Relaxed surfaces of Mn2GeMgAsNa (P4mm)

Miller indices refer to the conventional cell with roughly a = 4.1 Å, c = 6.8 Å. A slab's termination, or an adsorbate's site, needn't be the most stable one. Unless it was free, the lattice is the bulk crystal's, which may come from another functional.

A (001) slab (2 As, 2 Ge, 2 Mg, 4 Mn and 2 Na atoms), relaxed in r2SCAN with the first 4 atoms held:
12
Lattice="4.0848 0 0 0 4.0848 0 0 0 26.2479" pbc="T T F"
Ge 0 0 11.329
Mg 2.042 2.042 12.083
Na 0 0 14.165
As 2.042 2.042 14.961
Na 0 0 7.268
As 2.042 2.042 8.209
Mn 2.042 0 9.758
Mn 0 2.042 9.758
Mn 2.042 0 16.526
Mn 0 2.042 16.525
Ge 0 0 18.167
Mg 2.042 2.042 18.607
